Relaxed structures from a DFT study of N on As's site at the antiphase boundary on (110) in AlAs (F-43m)

They can include metastable forms and reference structures, such as a clean host or a free molecule. Learned potentials proposed many of the starting structures, and made any amorphous part.

A guest at one site (Al108As107N), relaxed in r2SCAN:
216
Lattice="0 11.3577 0 -12.0466 0 0 0 0 36.3408" pbc="T T T"
Al -6.02 3.053 0.939
Al -2.012 3.053 0.939
As -12.044 4.463 0.932
As -8.034 4.463 0.932
As -4.016 4.486 0.933
Al -10.039 8.71 0.938
As -12.045 10.133 0.925
As -8.034 10.133 0.925
As -4.016 10.115 0.925
Al -10.039 3.043 1.002
Al -6.036 8.702 0.951
Al -1.996 8.702 0.951
Al -12.037 0.206 2.919
Al -8.042 0.205 2.919
Al -4.016 0.223 2.894
As -6.029 1.628 2.948
As -2.003 1.628 2.948
Al -4.016 5.915 2.941
As -10.039 1.623 3.045
Al -12.013 5.832 2.968
Al -8.066 5.832 2.968
As -10.039 7.297 2.969
As -6.065 7.298 2.996
As -1.967 7.298 2.996
As -4.016 4.467 4.908
Al -10.039 8.787 4.938
As -4.016 10.172 4.885
Al -6.03 3.061 4.967
Al -2.002 3.061 4.967
As -11.975 4.363 4.956
As -8.104 4.363 4.956
Al -6.057 8.814 4.962
Al -1.975 8.814 4.962
As -12.006 10.248 4.975
As -8.073 10.248 4.975
Al -10.039 2.795 5.269
N -10.039 1.565 6.842
As -6.133 1.508 6.909
As -1.899 1.508 6.909
As -10.039 7.228 6.88
As -6.03 7.25 6.877
As -2.002 7.25 6.877
Al -4.016 0.099 6.973
Al -11.65 0.363 6.989
Al -8.429 0.363 6.989
Al -8.026 5.777 6.962
Al -4.016 5.795 6.976
Al -0.006 5.777 6.962
As -10.039 2.548 8.693
Al -12.044 4.139 8.878
Al -8.034 4.139 8.878
Al -4.016 4.199 8.939
Al -4.016 9.881 8.947
Al -11.941 9.976 8.891
Al -8.138 9.976 8.891
As -6.015 2.727 9.04
As -2.017 2.727 9.04
As -10.039 8.396 9.043
As -6.089 8.496 8.991
As -1.943 8.496 8.991
Al -10.039 1.161 10.883
Al -6.064 6.902 10.938
Al -1.968 6.902 10.938
Al -6.02 1.202 11.002
Al -2.012 1.202 11.002
As -12.027 5.427 10.997
As -8.052 5.427 10.997
As -4.016 5.526 11.011
Al -10.039 6.857 10.99
As -8.024 11.147 11.047
As -0.008 11.147 11.047
As -4.016 11.148 11.054
As -10.039 2.625 12.911
As -6.014 2.648 12.999
As -2.018 2.648 12.999
Al -12.045 4.047 13.015
Al -8.034 4.047 13.015
Al -4.016 4.088 13.011
As -10.039 8.301 12.996
As -6.035 8.296 12.984
As -1.997 8.296 12.984
Al -12.045 9.723 13.034
Al -8.033 9.723 13.034
Al -4.016 9.711 13.027
Al -10.039 1.212 14.967
Al -6.016 1.213 15.014
Al -2.016 1.213 15.014
As -12.043 5.462 15.025
As -8.036 5.462 15.025
As -4.016 5.475 15.035
Al -10.039 6.886 15.02
Al -6.029 6.885 15.013
Al -2.003 6.885 15.013
As -4.016 11.137 15.029
As -8.03 11.153 15.026
As -0.002 11.153 15.026
As -10.039 2.618 17.006
As -6.022 2.623 17.038
As -2.01 2.623 17.038
Al -8.033 4.043 17.03
Al -4.016 4.048 17.036
Al 0.001 4.043 17.03
As -10.039 8.306 17.037
As -6.028 8.304 17.033
As -2.004 8.304 17.033
Al -8.033 9.731 17.034
Al -4.016 9.723 17.037
Al 0.001 9.731 17.034
Al -10.039 1.206 19.04
As -8.033 5.46 19.038
As -4.016 5.465 19.042
As 0.001 5.46 19.038
As -8.032 11.143 19.042
As -4.016 11.139 19.043
As 0 11.143 19.042
Al -6.023 1.204 19.058
Al -2.009 1.204 19.058
Al -10.039 6.884 19.056
Al -6.026 6.883 19.054
Al -2.006 6.883 19.054
Al -8.032 4.04 21.044
Al -4.016 4.042 21.046
Al 0 4.04 21.044
Al -8.032 9.719 21.046
Al -4.016 9.717 21.047
Al 0 9.719 21.046
As -10.039 2.619 21.072
As -6.023 2.621 21.083
As -2.009 2.621 21.083
As -10.039 8.298 21.082
As -6.025 8.298 21.081
As -2.007 8.298 21.081
As -8.032 5.449 23.045
As 0 5.449 23.045
As -4.016 5.451 23.046
As -8.032 11.13 23.045
As -4.016 11.128 23.046
As 0 11.13 23.045
Al -10.039 1.18 23.089
Al -6.023 1.179 23.094
Al -2.009 1.179 23.094
Al -10.039 6.857 23.094
Al -6.025 6.858 23.093
Al -2.007 6.858 23.093
As -10.039 2.709 25.064
As -6.024 2.709 25.065
As -2.008 2.709 25.065
As -10.039 8.388 25.064
As -6.025 8.388 25.064
As -2.008 8.388 25.064
Al -8.032 4.171 25.155
Al -4.016 4.172 25.155
Al 0 4.171 25.155
Al -4.016 9.85 25.155
Al -8.032 9.851 25.155
Al 0 9.851 25.155
Al -8.032 0.076 27.144
Al -4.016 0.076 27.144
Al 0 0.076 27.144
Al -8.032 5.754 27.145
Al -4.016 5.756 27.143
Al 0 5.754 27.145
As -10.039 1.539 27.236
As -6.024 1.539 27.234
As -2.008 1.539 27.234
As -10.039 7.217 27.234
As -6.025 7.217 27.234
As -2.008 7.217 27.234
Al -10.039 3.068 29.212
Al -6.023 3.069 29.205
Al -2.009 3.069 29.205
Al -10.039 8.747 29.206
Al -6.025 8.747 29.207
Al -2.007 8.747 29.207
As -8.032 4.476 29.254
As -4.016 4.478 29.252
As 0 4.476 29.254
As -8.032 10.156 29.253
As -4.016 10.153 29.251
As 0 10.156 29.253
As -10.039 1.63 31.229
As -6.023 1.627 31.214
As -2.009 1.627 31.214
As -10.039 7.306 31.216
As -6.026 7.306 31.218
As -2.006 7.306 31.218
Al -8.032 0.209 31.253
Al -4.016 0.207 31.25
Al 0 0.209 31.253
Al -8.033 5.884 31.256
Al -4.016 5.888 31.253
Al 0.001 5.884 31.256
Al -6.022 3.04 33.242
Al -2.01 3.04 33.242
Al -10.039 8.727 33.24
Al -6.027 8.724 33.244
Al -2.005 8.724 33.244
Al -10.039 3.04 33.266
As -8.031 4.46 33.26
As -4.016 4.464 33.254
As -0.001 4.46 33.26
As -8.032 10.149 33.258
As -4.016 10.142 33.253
As 0 10.149 33.258
Al -8.032 0.205 35.269
Al -4.016 0.191 35.265
Al 0 0.205 35.269
As -10.039 1.63 35.302
As -6.019 1.625 35.264
As -2.013 1.625 35.264
Al -12.044 5.879 35.265
Al -8.034 5.879 35.265
Al -4.016 5.884 35.258
As -10.039 7.303 35.255
As -6.027 7.302 35.261
As -2.005 7.302 35.261

A guest at one site (Al108As107N), relaxed in r2SCAN:
216
Lattice="0 11.3577 0 -12.0466 0 0 0 0 36.3408" pbc="T T T"
Al -10.052 3.054 0.937
Al -6.024 3.06 0.922
Al -1.995 3.054 0.937
As -8.035 4.472 0.917
As -4.012 4.472 0.917
As -0.001 10.141 0.927
As 0 4.477 1.039
Al -10.073 8.682 0.98
Al -1.975 8.682 0.98
Al -6.024 8.769 0.956
As -8.074 10.152 0.968
As -3.974 10.152 0.968
Al 0 0.234 2.903
Al -8.069 0.277 2.944
Al -3.978 0.277 2.944
As -6.024 1.646 2.944
Al -8.035 5.899 2.921
Al -4.013 5.899 2.921
As -6.024 7.316 2.945
As -10.097 1.72 3.006
As -1.95 1.72 3.007
As -10.107 7.213 3.004
As -1.941 7.213 3.004
Al -0.001 5.644 3.25
N -0.001 4.466 4.85
Al -6.025 3.088 4.938
Al -10.389 3.331 4.912
Al -1.66 3.332 4.913
As -8.125 4.459 4.881
As -3.924 4.459 4.881
Al -10.046 8.748 4.927
Al -2.002 8.748 4.927
Al -6.024 8.783 4.925
As -8.047 10.17 4.889
As -4 10.17 4.889
As 0 10.165 4.885
Al 0.001 5.501 6.593
As -10.104 1.667 6.812
As -1.944 1.668 6.812
As -10.082 7.142 6.807
As -1.964 7.141 6.807
Al -8.094 0.166 6.94
Al -3.954 0.166 6.94
As -6.024 1.552 6.888
As -6.023 7.238 6.864
Al -0.001 0.125 6.969
Al -8.029 5.772 6.953
Al -4.018 5.772 6.953
Al 0 4.161 8.821
Al -8.031 4.191 8.942
Al -4.016 4.191 8.942
Al -8.086 9.874 8.896
Al -3.962 9.874 8.895
Al -0.001 9.85 8.917
As -10.042 2.729 9.029
As -6.024 2.729 9.046
As -2.005 2.729 9.029
As -10.071 8.346 8.973
As -1.977 8.346 8.973
As -6.024 8.459 8.997
As -0.001 5.455 10.947
Al -10.043 1.18 10.983
Al -6.024 1.167 10.984
Al -2.004 1.18 10.983
As -8.022 5.479 11.039
As -4.026 5.479 11.039
Al -10.045 6.863 10.974
Al -6.024 6.905 10.974
Al -2.003 6.863 10.974
As -8.042 11.121 11.026
As -4.005 11.121 11.025
As 0 11.123 11.031
As -10.038 2.63 12.984
As -6.024 2.615 12.991
As -2.01 2.63 12.984
Al -8.026 4.047 13.025
Al -4.022 4.047 13.025
Al -0.001 4.049 12.974
As -10.043 8.298 12.99
As -6.024 8.311 13.003
As -2.005 8.298 12.989
Al -8.037 9.72 13.031
Al -4.011 9.72 13.031
Al -0.001 9.719 13.033
Al -10.041 1.212 15.014
Al -6.024 1.203 15.02
Al -2.007 1.212 15.014
As -8.03 5.46 15.035
As -4.017 5.46 15.035
As 0 5.456 15
Al -10.041 6.879 15.013
Al -6.024 6.883 15.021
Al -2.007 6.879 15.013
As -8.036 11.144 15.032
As -4.012 11.144 15.032
As -0.001 11.146 15.033
As -10.04 2.622 17.038
As -6.024 2.619 17.042
As -2.008 2.622 17.038
Al -8.031 4.043 17.041
Al -4.017 4.043 17.041
Al -0.001 4.046 17.021
As -10.041 8.297 17.035
As -6.024 8.301 17.04
As -2.007 8.297 17.035
Al -8.034 9.723 17.038
Al -4.014 9.723 17.038
Al -0.001 9.723 17.038
As -8.031 5.461 19.048
As -4.016 5.461 19.048
As -0.001 5.459 19.036
As -8.033 11.139 19.046
As -4.015 11.139 19.046
As -0.001 11.139 19.046
Al -10.04 1.204 19.06
Al -6.024 1.201 19.062
Al -2.007 1.204 19.06
Al -10.04 6.882 19.059
Al -6.024 6.883 19.062
Al -2.008 6.882 19.059
Al -0.001 4.041 21.047
As -10.04 2.62 21.087
As -6.024 2.619 21.088
As -2.008 2.62 21.087
Al -8.031 4.04 21.052
Al -4.016 4.04 21.052
As -10.04 8.297 21.087
As -6.024 8.3 21.088
As -2.008 8.297 21.087
Al -8.033 9.718 21.052
Al -4.015 9.718 21.052
Al -0.001 9.718 21.052
Al -10.04 1.181 23.099
Al -6.024 1.179 23.1
Al -2.008 1.181 23.099
As -0.001 5.449 23.052
As -8.031 5.45 23.052
As -4.016 5.45 23.052
Al -10.04 6.858 23.1
Al -6.024 6.859 23.1
Al -2.008 6.858 23.1
As -8.033 11.129 23.052
As -4.015 11.129 23.052
As -0.001 11.129 23.052
As -10.04 2.711 25.072
As -6.024 2.709 25.072
As -2.008 2.711 25.072
As -10.04 8.388 25.073
As -6.024 8.391 25.071
As -2.008 8.388 25.073
Al -8.031 4.173 25.162
Al -4.017 4.173 25.162
Al -0.001 4.173 25.165
Al -8.033 9.852 25.162
Al -4.015 9.852 25.162
Al -0.001 9.851 25.161
Al -8.033 0.078 27.152
Al -4.014 0.078 27.152
Al -0.001 0.078 27.15
As -10.04 1.542 27.242
As -6.024 1.539 27.241
As -2.007 1.542 27.242
Al -8.031 5.758 27.15
Al -4.017 5.758 27.15
Al -0.001 5.755 27.161
As -10.04 7.219 27.243
As -6.024 7.222 27.241
As -2.008 7.219 27.243
Al -10.04 3.073 29.214
Al -6.024 3.07 29.212
Al -2.007 3.073 29.214
Al -10.041 8.748 29.217
Al -2.007 8.748 29.217
Al -6.024 8.753 29.213
As -8.031 4.479 29.258
As -4.017 4.479 29.258
As 0 4.482 29.278
As -8.034 10.158 29.263
As -4.014 10.158 29.263
As 0 10.158 29.26
As -10.041 1.637 31.227
As -6.024 1.629 31.223
As -2.007 1.637 31.227
As -10.039 7.306 31.229
As -6.024 7.311 31.222
As -2.008 7.306 31.229
Al -8.035 0.213 31.262
Al -4.013 0.213 31.262
Al 0 0.215 31.257
Al -8.029 5.888 31.259
Al -4.018 5.888 31.259
Al 0 5.887 31.289
Al -6.024 8.731 33.245
Al -6.024 3.037 33.253
Al -10.04 3.054 33.255
Al -2.008 3.054 33.255
As -8.026 4.469 33.265
As -4.021 4.469 33.265
As 0 4.477 33.314
Al -10.042 8.725 33.253
Al -2.006 8.725 33.252
As -8.035 10.147 33.265
As -4.012 10.147 33.265
As 0 10.146 33.256
Al -8.045 0.193 35.28
Al -4.003 0.193 35.28
Al -0.001 0.201 35.261
As -10.043 1.628 35.267
As -6.024 1.607 35.271
As -2.005 1.628 35.268
Al -8.025 5.896 35.266
Al -4.023 5.896 35.266
Al 0 5.891 35.343
As -10.039 7.308 35.277
As -6.024 7.336 35.276
As -2.008 7.308 35.277

A guest at one site (Al108As107N), relaxed in r2SCAN:
216
Lattice="0 11.3577 0 -12.0466 0 0 0 0 36.3408" pbc="T T T"
Al -6.027 3.065 0.932
Al -2.005 3.065 0.932
As -4.016 4.484 0.913
Al -10.039 8.76 0.924
As -4.016 10.162 0.905
As -11.98 4.383 0.961
As -8.098 4.383 0.961
Al -6.067 8.799 0.963
Al -1.965 8.799 0.963
As -11.989 10.253 0.974
As -8.09 10.253 0.974
Al -10.039 2.818 1.251
Al -4.016 0.24 2.884
Al -11.702 0.484 2.886
Al -8.376 0.484 2.886
N -10.039 1.646 2.898
As -6.112 1.624 2.922
As -1.92 1.624 2.922
Al -12.038 5.88 2.896
Al -8.04 5.88 2.896
Al -4.016 5.925 2.895
As -10.039 7.316 2.929
As -6.045 7.322 2.935
As -1.987 7.322 2.935
Al -10.039 2.81 4.554
As -11.972 4.374 4.812
As -8.107 4.374 4.812
As -11.982 10.273 4.796
As -8.096 10.273 4.796
Al -6.029 3.082 4.899
Al -2.003 3.082 4.899
As -4.016 4.486 4.865
Al -10.039 8.787 4.914
Al -6.067 8.836 4.874
Al -1.965 8.836 4.874
As -4.016 10.184 4.866
As -10.039 1.499 6.766
As -10.039 7.222 6.85
As -6.062 7.243 6.81
As -1.97 7.243 6.81
As -6.027 1.55 6.869
As -2.004 1.55 6.869
Al -12.018 5.721 6.909
Al -8.061 5.721 6.909
Al -4.016 5.816 6.932
Al -12.045 0.075 6.959
Al -8.033 0.075 6.959
Al -4.016 0.098 6.973
As -10.039 2.716 8.937
Al -8.027 4.176 8.919
Al -4.016 4.211 8.925
Al -0.005 4.176 8.919
Al -8.028 9.84 8.936
Al -4.016 9.832 8.926
Al -0.004 9.84 8.936
As -6.014 2.729 9.027
As -2.018 2.729 9.027
As -10.039 8.382 9.024
As -6.032 8.369 9.008
As -2 8.369 9.008
Al -10.039 1.189 10.941
Al -6.017 1.183 10.987
Al -2.015 1.183 10.987
As -12.042 5.444 11.034
As -8.036 5.444 11.034
As -4.016 5.453 11.049
Al -10.039 6.855 10.993
Al -6.028 6.851 10.988
Al -2.004 6.851 10.988
As -8.031 11.138 11.029
As -4.016 11.12 11.033
As 0 11.138 11.029
As -10.039 2.612 12.975
As -6.023 2.615 13.003
As -2.009 2.615 13.003
Al -8.033 4.033 13.032
Al -4.016 4.035 13.041
Al 0.001 4.033 13.032
As -10.039 8.301 12.998
As -6.028 8.299 12.994
As -2.004 8.299 12.994
Al -12.045 9.724 13.03
Al -8.033 9.724 13.03
Al -4.016 9.714 13.035
Al -10.039 1.2 15.011
Al -6.023 1.199 15.027
Al -2.009 1.199 15.027
As -8.033 5.456 15.036
As -4.016 5.461 15.041
As 0.001 5.456 15.036
Al -10.039 6.88 15.023
Al -6.026 6.88 15.021
Al -2.006 6.88 15.021
As -8.032 11.138 15.039
As -4.016 11.134 15.041
As 0 11.138 15.039
As -10.039 2.616 17.038
As -6.023 2.618 17.047
As -2.009 2.618 17.047
Al -8.032 4.04 17.044
Al -4.016 4.042 17.047
Al 0 4.04 17.044
As -10.039 8.295 17.046
As -6.025 8.295 17.045
As -2.007 8.295 17.045
Al -8.032 9.719 17.046
Al -4.016 9.717 17.047
Al 0 9.719 17.046
Al -10.039 1.201 19.064
Al -6.023 1.201 19.069
Al -2.008 1.201 19.069
As -8.032 5.457 19.053
As -4.016 5.459 19.054
As 0 5.457 19.053
Al -10.039 6.879 19.068
Al -6.025 6.879 19.068
Al -2.007 6.879 19.068
As -8.032 11.138 19.053
As -4.016 11.136 19.053
As 0 11.137 19.053
As -10.039 2.617 21.094
As -6.023 2.618 21.094
As -2.008 2.618 21.094
Al -8.032 4.038 21.059
Al -4.016 4.039 21.059
Al 0 4.038 21.059
As -10.039 8.297 21.094
As -6.025 8.297 21.094
As -2.007 8.297 21.094
Al -8.032 9.718 21.059
Al -4.016 9.716 21.059
Al 0 9.718 21.059
Al -10.039 1.181 23.11
Al -6.023 1.18 23.106
Al -2.009 1.18 23.106
As -8.032 5.449 23.059
As 0 5.449 23.059
As -4.016 5.451 23.058
Al -10.039 6.858 23.106
Al -6.025 6.858 23.107
Al -2.007 6.858 23.107
As -8.032 11.13 23.059
As -4.016 11.128 23.058
As 0 11.13 23.059
As -10.039 2.711 25.087
As -6.023 2.712 25.077
As -2.009 2.712 25.077
As -10.039 8.389 25.077
As -6.025 8.389 25.079
As -2.007 8.389 25.079
Al -8.031 4.174 25.17
Al -4.016 4.175 25.168
Al -0.001 4.174 25.17
Al -8.032 9.853 25.168
Al -4.016 9.851 25.168
Al 0 9.853 25.168
Al -8.032 0.081 27.156
Al -4.016 0.079 27.155
Al 0 0.081 27.156
As -6.023 1.542 27.245
As -2.009 1.542 27.245
Al -8.033 5.757 27.16
Al -4.016 5.761 27.157
Al 0.001 5.757 27.16
As -10.039 7.222 27.248
As -2.006 7.222 27.25
As -10.039 1.542 27.26
As -6.025 7.222 27.25
Al -10.039 3.069 29.244
Al -6.021 3.072 29.217
Al -2.011 3.072 29.217
Al -10.039 8.758 29.215
Al -6.027 8.755 29.221
Al -2.005 8.755 29.221
As -8.031 4.477 29.269
As -4.016 4.483 29.264
As 0 4.477 29.269
As -8.033 10.167 29.268
As -4.016 10.159 29.263
As 0.001 10.167 29.268
As -6.018 1.636 31.23
As -2.014 1.636 31.23
As -10.039 7.312 31.221
As -6.028 7.312 31.23
As -2.004 7.312 31.23
Al -8.032 0.221 31.269
Al -4.016 0.204 31.267
Al 0 0.221 31.269
As -10.039 1.642 31.277
Al -12.044 5.891 31.265
Al -8.034 5.891 31.265
Al -4.016 5.899 31.26
Al -10.039 8.725 33.245
Al -10.039 3.059 33.321
Al -6.016 3.064 33.25
Al -2.016 3.064 33.25
As -8.031 4.474 33.272
As -4.016 4.503 33.277
As -0.001 4.474 33.272
Al -6.037 8.717 33.264
Al -1.995 8.717 33.264
As -12.044 10.149 33.264
As -8.035 10.149 33.264
As -4.016 10.128 33.267
Al -4.016 0.223 35.246
Al -12.035 0.219 35.259
Al -8.044 0.22 35.259
As -6.026 1.638 35.256
As -2.006 1.638 35.256
Al -12.013 5.849 35.301
Al -8.065 5.849 35.301
Al -4.016 5.937 35.284
As -10.039 7.313 35.27
As -6.068 7.322 35.309
As -1.965 7.321 35.309
As -10.039 1.644 35.371

A guest at one site (Al108As107N), relaxed in r2SCAN:
216
Lattice="0 11.3577 0 -12.0466 0 0 0 0 36.3408" pbc="T T T"
Al -6.023 3.073 0.907
Al -10.38 3.316 0.901
Al -1.667 3.316 0.901
As -8.119 4.463 0.891
As -3.928 4.463 0.891
N 0 4.481 0.89
Al -10.044 8.724 0.906
Al -2.002 8.723 0.906
Al -6.023 8.762 0.907
As -8.048 10.163 0.89
As -3.998 10.163 0.89
As 0 10.156 0.89
Al 0 5.647 2.531
Al -8.074 0.286 2.835
Al -3.973 0.287 2.835
As -10.098 1.736 2.84
As -1.949 1.736 2.84
Al 0 0.244 2.871
As -6.023 1.648 2.912
Al -8.036 5.906 2.863
Al -4.011 5.906 2.863
As -10.108 7.22 2.851
As -1.939 7.22 2.851
As -6.023 7.322 2.909
As 0 4.485 4.733
As -8.079 10.171 4.804
As -3.967 10.171 4.804
As 0 10.159 4.844
Al -10.05 3.08 4.901
Al -6.023 3.088 4.915
Al -1.996 3.08 4.9
As -8.035 4.486 4.859
As -4.012 4.486 4.859
Al -10.074 8.71 4.857
Al -1.973 8.71 4.857
Al -6.023 8.808 4.876
As -10.037 7.216 6.849
As -2.009 7.216 6.849
As -6.023 7.26 6.847
Al -8.044 0.066 6.934
Al -4.002 0.066 6.934
As -10.041 1.541 6.859
As -6.023 1.522 6.852
As -2.005 1.541 6.859
Al 0 5.754 6.867
Al 0 0.076 6.955
Al -8.017 5.774 6.952
Al -4.029 5.774 6.952
Al -8.021 4.177 8.933
Al -4.025 4.177 8.933
Al 0 4.173 8.884
Al -8.034 9.851 8.932
Al -4.012 9.851 8.932
Al 0 9.85 8.939
As -10.037 2.719 9.02
As -6.023 2.698 9.021
As -2.01 2.719 9.02
As -10.041 8.386 9.019
As -6.023 8.397 9.031
As -2.005 8.386 9.019
Al -10.039 1.186 10.993
Al -6.023 1.176 10.996
Al -2.007 1.186 10.993
As -8.029 5.449 11.045
As -4.017 5.449 11.045
As 0 5.445 11.009
Al -10.039 6.855 10.988
Al -6.023 6.858 10.996
Al -2.007 6.855 10.988
As -8.035 11.131 11.04
As -4.011 11.131 11.04
As 0 11.134 11.043
As -10.039 2.621 13.006
As -6.023 2.616 13.007
As -2.007 2.621 13.006
Al -8.03 4.037 13.043
Al -4.016 4.037 13.043
Al 0 4.042 13.023
As -10.04 8.295 13.001
As -6.023 8.3 13.006
As -2.006 8.295 13.001
Al -8.033 9.717 13.038
Al -4.013 9.717 13.038
Al 0 9.717 13.04
Al -10.04 1.201 15.031
Al -6.023 1.199 15.032
Al -2.007 1.201 15.031
As -8.031 5.459 15.047
As -4.016 5.459 15.047
As 0 5.457 15.036
Al -10.039 6.879 15.029
Al -6.023 6.881 15.032
Al -2.007 6.879 15.029
As -8.033 11.137 15.045
As -4.014 11.137 15.045
As 0 11.136 15.046
Al 0 4.042 17.049
As -10.039 2.618 17.053
As -6.023 2.616 17.053
As -2.007 2.618 17.053
Al -8.031 4.041 17.053
Al -4.016 4.041 17.053
As -10.039 8.295 17.052
As -6.023 8.297 17.054
As -2.007 8.295 17.052
Al -8.032 9.72 17.053
Al -4.014 9.72 17.053
Al 0 9.719 17.053
Al -10.04 1.202 19.075
Al -6.023 1.2 19.075
Al -2.007 1.202 19.075
As -8.031 5.458 19.06
As -4.016 5.458 19.06
As 0 5.457 19.06
Al -10.039 6.879 19.075
Al -6.023 6.88 19.075
Al -2.008 6.879 19.075
As -8.032 11.137 19.06
As -4.015 11.137 19.06
As 0 11.137 19.06
As -10.039 2.619 21.102
As -6.023 2.617 21.102
As -2.008 2.619 21.102
Al -8.031 4.038 21.066
Al -4.016 4.038 21.066
Al 0 4.04 21.071
As -10.04 8.296 21.102
As -6.023 8.298 21.101
As -2.007 8.296 21.102
Al -8.032 9.717 21.066
Al -4.015 9.717 21.066
Al 0 9.716 21.065
Al -10.04 1.179 23.113
Al -6.023 1.177 23.113
Al -2.007 1.179 23.113
As 0 5.449 23.076
As -8.031 5.451 23.064
As -4.016 5.451 23.064
Al -10.039 6.858 23.116
Al -6.023 6.861 23.113
Al -2.007 6.858 23.116
As -8.033 11.128 23.066
As -4.014 11.128 23.066
As 0 11.128 23.065
As -10.039 2.713 25.084
As -6.023 2.709 25.083
As -2.008 2.713 25.084
As -10.04 8.387 25.089
As -6.023 8.393 25.084
As -2.006 8.387 25.089
Al -8.03 4.173 25.173
Al -4.017 4.173 25.173
Al 0 4.173 25.191
Al -8.034 9.853 25.177
Al -4.013 9.853 25.177
Al 0 9.853 25.175
Al -8.036 0.082 27.165
Al -4.011 0.082 27.165
Al 0 0.086 27.159
Al -8.028 5.756 27.162
Al -4.019 5.756 27.162
Al 0 5.75 27.195
As -6.023 1.54 27.252
As -10.04 1.55 27.256
As -2.006 1.55 27.256
As -10.039 7.215 27.258
As -6.023 7.223 27.252
As -2.008 7.215 27.259
Al -10.039 3.082 29.229
Al -6.023 3.064 29.226
Al -2.008 3.082 29.229
Al -10.042 8.749 29.226
Al -2.005 8.749 29.226
Al -6.023 8.757 29.22
As -8.025 4.484 29.273
As -4.022 4.484 29.273
As 0 4.489 29.325
As -8.036 10.158 29.272
As -4.011 10.158 29.272
As 0 10.159 29.263
As -10.042 1.632 31.229
As -6.023 1.611 31.233
As -2.005 1.632 31.229
As -10.039 7.313 31.241
As -6.023 7.343 31.243
As -2.007 7.313 31.241
Al -8.045 0.201 31.278
Al -4.002 0.201 31.278
Al 0 0.209 31.26
Al -8.024 5.906 31.266
Al -4.023 5.906 31.266
Al 0 5.901 31.344
Al -10.052 3.06 33.243
Al -6.023 3.065 33.229
Al -1.995 3.06 33.243
As -8.034 4.477 33.255
As -4.012 4.477 33.255
Al -10.073 8.688 33.288
Al -1.974 8.689 33.288
Al -6.023 8.777 33.269
As 0 10.15 33.268
As -8.075 10.159 33.305
As -3.972 10.159 33.305
As 0 4.482 33.378
Al 0 0.241 35.247
As -6.023 1.651 35.245
Al -8.072 0.282 35.283
Al -3.975 0.282 35.283
As -10.098 1.735 35.31
As -1.949 1.735 35.31
Al -8.035 5.902 35.259
Al -4.011 5.902 35.259
As -10.106 7.22 35.305
As -1.94 7.22 35.305
As -6.023 7.322 35.252
Al 0 5.647 35.589
